Relaxed structures: Sr2CN2H2

In Sr2CN2H2, every Sr atom was replaced by Ca or Ba. Each began in the structure of Sr2CN2H2, and the atoms and the lattice relaxed within its symmetry.

Sr2CN2H2 (P-3m1), relaxed in rev-vdW-DF2 (VASP):
{"group": "P-3m1", "cell": {"a": 4.03, "c": 8.379}, "sites": [["C", "1a", 0, 0, 0], ["H", "2d", "1/3", "2/3", 0.5934], ["N", "2c", 0, 0, 0.1479], ["Sr", "2d", "1/3", "2/3", 0.2956]]}

Sr2CN2H2 (P-3m1), relaxed in B1WC (VASP):
{"group": "P-3m1", "cell": {"a": 4.014, "c": 8.291}, "sites": [["C", "1a", 0, 0, 0], ["H", "2d", "1/3", "2/3", 0.5935], ["N", "2c", 0, 0, 0.1482], ["Sr", "2d", "1/3", "2/3", 0.2954]]}

Sr2CN2H2 (P-3m1), relaxed in AM05 (SIESTA):
{"group": "P-3m1", "cell": {"a": 4.057, "c": 8.29}, "sites": [["C", "1a", 0, 0, 0], ["H", "2d", "1/3", "2/3", 0.5938], ["N", "2c", 0, 0, 0.1518], ["Sr", "2d", "1/3", "2/3", 0.2945]]}

Ca2CN2H2 (P-3m1), relaxed in PBEsol (GPAW):
{"group": "P-3m1", "cell": {"a": 3.716, "c": 8.003}, "sites": [["C", "1a", 0, 0, 0], ["Ca", "2d", "1/3", "2/3", 0.3024], ["H", "2d", "1/3", "2/3", 0.5902], ["N", "2c", 0, 0, 0.1543]]}

Ca2CN2H2 (P-3m1), relaxed in r2SCAN (VASP):
{"group": "P-3m1", "cell": {"a": 3.745, "c": 8.065}, "sites": [["C", "1a", 0, 0, 0], ["Ca", "2d", "1/3", "2/3", 0.3018], ["H", "2d", "1/3", "2/3", 0.5911], ["N", "2c", 0, 0, 0.1526]]}

Ca2CN2H2 (P-3m1), relaxed in rev-vdW-DF2 (VASP):
{"group": "P-3m1", "cell": {"a": 3.726, "c": 8.066}, "sites": [["C", "1a", 0, 0, 0], ["Ca", "2d", "1/3", "2/3", 0.3026], ["H", "2d", "1/3", "2/3", 0.5905], ["N", "2c", 0, 0, 0.1533]]}

Ca2CN2H2 (P-3m1), relaxed in AM05 (SIESTA):
{"group": "P-3m1", "cell": {"a": 3.751, "c": 7.985}, "sites": [["C", "1a", 0, 0, 0], ["Ca", "2d", "1/3", "2/3", 0.3025], ["H", "2d", "1/3", "2/3", 0.5906], ["N", "2c", 0, 0, 0.1573]]}

Ba2CN2H2 (P-3m1), relaxed in PBEsol (GPAW):
{"group": "P-3m1", "cell": {"a": 4.353, "c": 8.559}, "sites": [["Ba", "2d", "1/3", "2/3", 0.2879], ["C", "1a", 0, 0, 0], ["H", "2d", "1/3", "2/3", 0.5949], ["N", "2c", 0, 0, 0.1448]]}

Ba2CN2H2 (P-3m1), relaxed in r2SCAN (VASP):
{"group": "P-3m1", "cell": {"a": 4.391, "c": 8.619}, "sites": [["Ba", "2d", "1/3", "2/3", 0.2869], ["C", "1a", 0, 0, 0], ["H", "2d", "1/3", "2/3", 0.5964], ["N", "2c", 0, 0, 0.1433]]}

Ba2CN2H2 (P-3m1), relaxed in rev-vdW-DF2 (VASP):
{"group": "P-3m1", "cell": {"a": 4.361, "c": 8.617}, "sites": [["Ba", "2d", "1/3", "2/3", 0.2877], ["C", "1a", 0, 0, 0], ["H", "2d", "1/3", "2/3", 0.5954], ["N", "2c", 0, 0, 0.144]]}

Ba2CN2H2 (P-3m1), relaxed in B1WC (VASP):
{"group": "P-3m1", "cell": {"a": 4.338, "c": 8.538}, "sites": [["Ba", "2d", "1/3", "2/3", 0.2878], ["C", "1a", 0, 0, 0], ["H", "2d", "1/3", "2/3", 0.5957], ["N", "2c", 0, 0, 0.1442]]}

Ba2CN2H2 (P-3m1), relaxed in AM05 (SIESTA):
{"group": "P-3m1", "cell": {"a": 4.387, "c": 8.537}, "sites": [["Ba", "2d", "1/3", "2/3", 0.2866], ["C", "1a", 0, 0, 0], ["H", "2d", "1/3", "2/3", 0.5952], ["N", "2c", 0, 0, 0.1477]]}

Ca2CN2H2 (P-3m1), held on the lattice of Sr2CN2H2, relaxed in HSE06 (VASP):
{"group": "P-3m1", "cell": {"a": 4.055, "c": 8.356}, "sites": [["C", "1a", 0, 0, 0], ["Ca", "2d", "1/3", "2/3", 0.295], ["H", "2d", "1/3", "2/3", 0.5963], ["N", "2c", 0, 0, 0.1478]]}

Ca2CN2H2 (P-3m1), held on the lattice of Sr2CN2H2, relaxed in PBEsol (GPAW):
{"group": "P-3m1", "cell": {"a": 4.016, "c": 8.301}, "sites": [["C", "1a", 0, 0, 0], ["Ca", "2d", "1/3", "2/3", 0.296], ["H", "2d", "1/3", "2/3", 0.5951], ["N", "2c", 0, 0, 0.1499]]}

Ca2CN2H2 (P-3m1), held on the lattice of Sr2CN2H2, relaxed in r2SCAN (VASP):
{"group": "P-3m1", "cell": {"a": 4.05, "c": 8.369}, "sites": [["C", "1a", 0, 0, 0], ["Ca", "2d", "1/3", "2/3", 0.2951], ["H", "2d", "1/3", "2/3", 0.5966], ["N", "2c", 0, 0, 0.1482]]}

Ca2CN2H2 (P-3m1), held on the lattice of Sr2CN2H2, relaxed in rev-vdW-DF2 (VASP):
{"group": "P-3m1", "cell": {"a": 4.03, "c": 8.379}, "sites": [["C", "1a", 0, 0, 0], ["Ca", "2d", "1/3", "2/3", 0.2957], ["H", "2d", "1/3", "2/3", 0.5962], ["N", "2c", 0, 0, 0.1487]]}

Ca2CN2H2 (P-3m1), held on the lattice of Sr2CN2H2, relaxed in AM05 (SIESTA):
{"group": "P-3m1", "cell": {"a": 4.057, "c": 8.291}, "sites": [["C", "1a", 0, 0, 0], ["Ca", "2d", "1/3", "2/3", 0.2956], ["H", "2d", "1/3", "2/3", 0.5947], ["N", "2c", 0, 0, 0.1528]]}
